Relaxed surfaces of Ti4NbTe8 (C2/m)

Miller indices refer to the conventional cell with roughly a = 12.8 Å, b = 7.9 Å, c = 9.3 Å, beta = 133.0°. A slab's termination, or an adsorbate's site, needn't be the most stable one. Unless it was free, the lattice is the bulk crystal's, which may come from another functional.

A (20-1) slab (4 Nb, 32 Te and 16 Ti atoms, net moment 11.7 μB), relaxed in r2SCAN:
52
Lattice="7.8688 0 0 -0.1472 13.7132 0 0 0 27.6339" pbc="T T F"
Nb 4.906 12.113 7.968
Te 1.135 0.721 8.803
Te 5.045 0.887 8.906
Te 3.019 4.079 8.876
Te 1.026 7.438 8.898
Te 4.996 7.45 8.897
Te 7.048 10.837 8.897
Te 7.002 4.099 8.992
Te 2.863 10.865 9.085
Ti 4.946 5.168 10.516
Ti 5.069 12.202 10.492
Ti 7.188 1.769 10.596
Ti 2.879 1.909 10.626
Ti 1.149 5.231 10.562
Ti 3.016 8.299 10.559
Ti 0.852 12.4 10.607
Ti 6.935 8.475 10.674
Te 1.063 9.846 12.079
Te 4.932 9.8 12.088
Te 5.04 2.919 12.168
Te 6.947 6.258 12.242
Te 2.969 13.263 12.165
Te 1.059 3.026 12.342
Te 3.063 6.291 12.285
Te 6.885 13.315 12.308
Nb 6.956 8.651 13.711
Nb 3.097 1.825 13.923
Te 6.989 4.185 15.348
Te 1.125 7.45 15.292
Te 3.021 10.875 15.326
Te 3.105 4.218 15.392
Te 5.121 0.676 15.546
Te 5.012 7.557 15.466
Te 6.937 10.926 15.469
Te 1.12 0.63 15.555
Ti 3.118 2.001 16.959
Ti 7.174 8.567 17.008
Ti 2.864 8.707 17.038
Ti 1.184 11.789 17.027
Ti 7.037 2.177 17.075
Ti 1.035 5.245 17.072
Ti 5.106 5.308 17.118
Ti 4.837 11.988 17.142
Te 7.042 13.324 18.549
Te 3.051 6.377 18.642
Te 1.158 3.038 18.736
Te 5.056 3.026 18.737
Te 5.008 9.589 18.728
Te 2.858 13.352 18.737
Te 7.033 6.397 18.757
Te 1.049 9.755 18.831
Nb 4.999 12.076 19.666

A (20-1) slab with Cl added as an adsorbate (1 Cl, 4 Nb, 32 Te and 16 Ti atoms, net moment 10.8 μB), relaxed in r2SCAN with the first 27 atoms held:
53
Lattice="7.8688 0 0 -0.1472 13.7132 0 0 0 27.6339" pbc="T T F"
Nb 4.906 12.113 6.718
Te 1.135 0.721 7.553
Te 3.019 4.079 7.626
Te 1.026 7.438 7.648
Te 4.996 7.45 7.647
Te 7.048 10.837 7.647
Te 5.045 0.887 7.656
Te 7.002 4.099 7.742
Te 2.863 10.865 7.835
Ti 5.069 12.202 9.242
Ti 7.188 1.769 9.346
Ti 1.149 5.231 9.312
Ti 4.946 5.168 9.266
Ti 3.016 8.299 9.309
Ti 2.879 1.909 9.376
Ti 6.935 8.475 9.424
Ti 0.852 12.4 9.357
Te 1.063 9.846 10.829
Te 4.932 9.8 10.838
Te 5.04 2.919 10.918
Te 2.969 13.263 10.915
Te 3.063 6.291 11.035
Te 6.947 6.258 10.992
Te 1.059 3.026 11.092
Te 6.885 13.315 11.058
Nb 6.956 8.651 12.461
Nb 3.097 1.825 12.673
Te 3.024 10.889 14.023
Te 6.996 4.183 14.124
Te 1.119 7.493 14.092
Te 5.155 0.687 14.237
Te 3.099 4.2 14.173
Te 5.004 7.553 14.205
Te 6.954 10.954 14.154
Te 1.137 0.628 14.32
Ti 3.143 1.951 15.738
Ti 7.109 8.63 15.745
Ti 4.853 12.016 15.73
Ti 2.925 8.747 15.797
Ti 1.191 11.789 15.772
Ti 7.042 2.155 15.864
Ti 1.028 5.219 15.859
Ti 5.109 5.314 15.883
Te 7.003 13.274 17.228
Te 3.059 6.415 17.387
Te 5.019 9.762 17.448
Te 2.963 13.266 17.44
Te 1.186 3.02 17.5
Te 5.064 3.022 17.503
Te 7.026 6.437 17.496
Te 1.053 9.752 17.561
Nb 5.078 12.149 18.738
Cl 5.109 12.185 21.042
